Relaxed surfaces of Al2InP3 (Cmc21)

Miller indices refer to the conventional cell with roughly a = 11.9 Å, b = 6.9 Å, c = 6.5 Å. A slab's termination, or an adsorbate's site, needn't be the most stable one. Unless it was free, the lattice is the bulk crystal's, which may come from another functional.

A (110) slab (8 Al, 4 In and 12 P atoms), relaxed in r2SCAN:
24
Lattice="6.5064 0 0 0 6.8595 0 0 0 24.2473" pbc="T T F"
P 2.365 0.332 7.031
P 5.847 2.903 7.079
Al 0.214 0.852 7.647
In 3.457 2.489 7.624
P 5.576 6.205 9.025
Al 3.169 6.277 9.048
Al 6.447 3.982 9.087
P 2.331 4.065 9.277
P 2.503 0.632 10.997
In 6.446 0.573 11.13
P 5.584 2.992 11.094
Al 3.194 2.9 11.172
Al 6.448 3.947 13.076
In 3.193 6.273 13.117
P 2.331 3.854 13.153
P 5.756 6.214 13.25
P 5.584 2.782 14.97
P 2.323 0.641 15.223
Al 6.422 0.57 15.2
Al 3.193 2.865 15.161
In 0.204 4.358 16.623
Al 3.467 5.995 16.6
P 2.594 3.944 17.168
P 5.618 6.515 17.216

A (100) slab (8 Al, 4 In and 12 P atoms), relaxed in r2SCAN with the first 8 atoms held:
24
Lattice="6.5064 0 0 0 6.8627 0 0 0 24.2078" pbc="T T F"
P 2.377 1.075 11.012
P 5.63 5.787 11.012
Al 6.501 1.128 11.098
Al 3.248 5.735 11.098
In 3.256 2.247 13.11
P 5.808 2.159 13.11
In 0.002 4.616 13.11
P 2.555 4.704 13.11
P 2.65 1.401 6.993
P 5.903 5.461 6.993
In 0.299 0.855 7.577
In 3.552 6.008 7.577
Al 3.23 2.275 9.111
Al 6.483 4.587 9.111
P 5.63 2.364 9.257
P 2.376 4.499 9.257
P 2.365 1.063 15.222
Al 6.471 1.162 15.183
Al 3.218 5.7 15.183
P 5.618 5.8 15.222
Al 3.45 2.636 16.563
Al 0.197 4.227 16.563
P 5.656 2.26 17.1
P 2.403 4.603 17.1

A (010) slab (12 Al, 6 In and 18 P atoms), relaxed in r2SCAN:
36
Lattice="6.5064 0 0 0 11.8792 0 0 0 22.4831" pbc="T T F"
P 5.668 2.111 6.982
P 5.668 9.768 6.982
P 5.895 5.94 7.144
Al 3.554 1.999 7.75
In 3.536 5.94 7.759
Al 3.554 9.88 7.75
In 6.37 0 8.217
P 2.468 0 8.254
Al 6.374 3.934 8.296
Al 6.374 7.945 8.296
P 2.298 3.842 8.458
P 2.298 8.037 8.458
P 5.563 3.843 10.564
P 5.563 8.036 10.564
Al 3.174 3.93 10.703
Al 3.174 7.95 10.703
In 3.183 0 10.77
P 5.746 0 10.753
P 2.493 5.94 11.731
In 6.436 5.94 11.713
Al 6.427 2.01 11.78
Al 6.427 9.869 11.78
P 2.309 2.097 11.919
P 2.309 9.782 11.919
P 5.551 2.098 14.025
P 5.551 9.781 14.025
Al 3.12 2.006 14.187
P 5.721 5.94 14.229
Al 3.12 9.873 14.187
In 3.117 5.94 14.266
In 0.283 0 14.724
Al 0.301 3.941 14.733
Al 0.301 7.939 14.733
P 2.641 0 15.339
P 2.415 3.829 15.502
P 2.415 8.05 15.502

A (310) slab (12 Al, 6 In and 18 P atoms), relaxed in r2SCAN:
36
Lattice="6.5064 0 0 0 11.8847 0 0 0 22.4784" pbc="T T F"
P 2.65 7.046 6.943
P 2.417 2.845 6.978
P 2.405 10.883 7.19
Al 0.301 2.885 7.746
In 0.325 6.978 7.679
Al 0.241 10.92 7.816
Al 3.103 0.985 8.245
P 5.546 0.987 8.249
In 3.139 4.915 8.269
Al 3.121 8.928 8.294
P 5.728 4.832 8.453
P 5.549 9.019 8.46
P 2.485 1.1 10.564
P 2.312 8.778 10.56
In 6.431 1.02 10.723
Al 6.439 4.951 10.745
Al 6.43 8.87 10.7
P 2.322 4.949 10.754
Al 3.186 6.919 11.734
P 5.575 6.921 11.724
Al 3.176 3 11.778
In 3.178 10.85 11.755
P 5.565 3.092 11.919
P 5.738 10.77 11.914
P 2.296 2.851 14.018
P 2.475 7.038 14.025
Al 6.374 2.942 14.184
In 6.393 6.955 14.21
P 2.292 10.883 14.229
Al 6.356 10.885 14.233
Al 3.494 0.95 14.662
Al 3.554 8.985 14.732
In 3.578 4.892 14.799
P 5.658 0.987 15.289
P 5.903 4.824 15.535
P 5.67 9.025 15.5
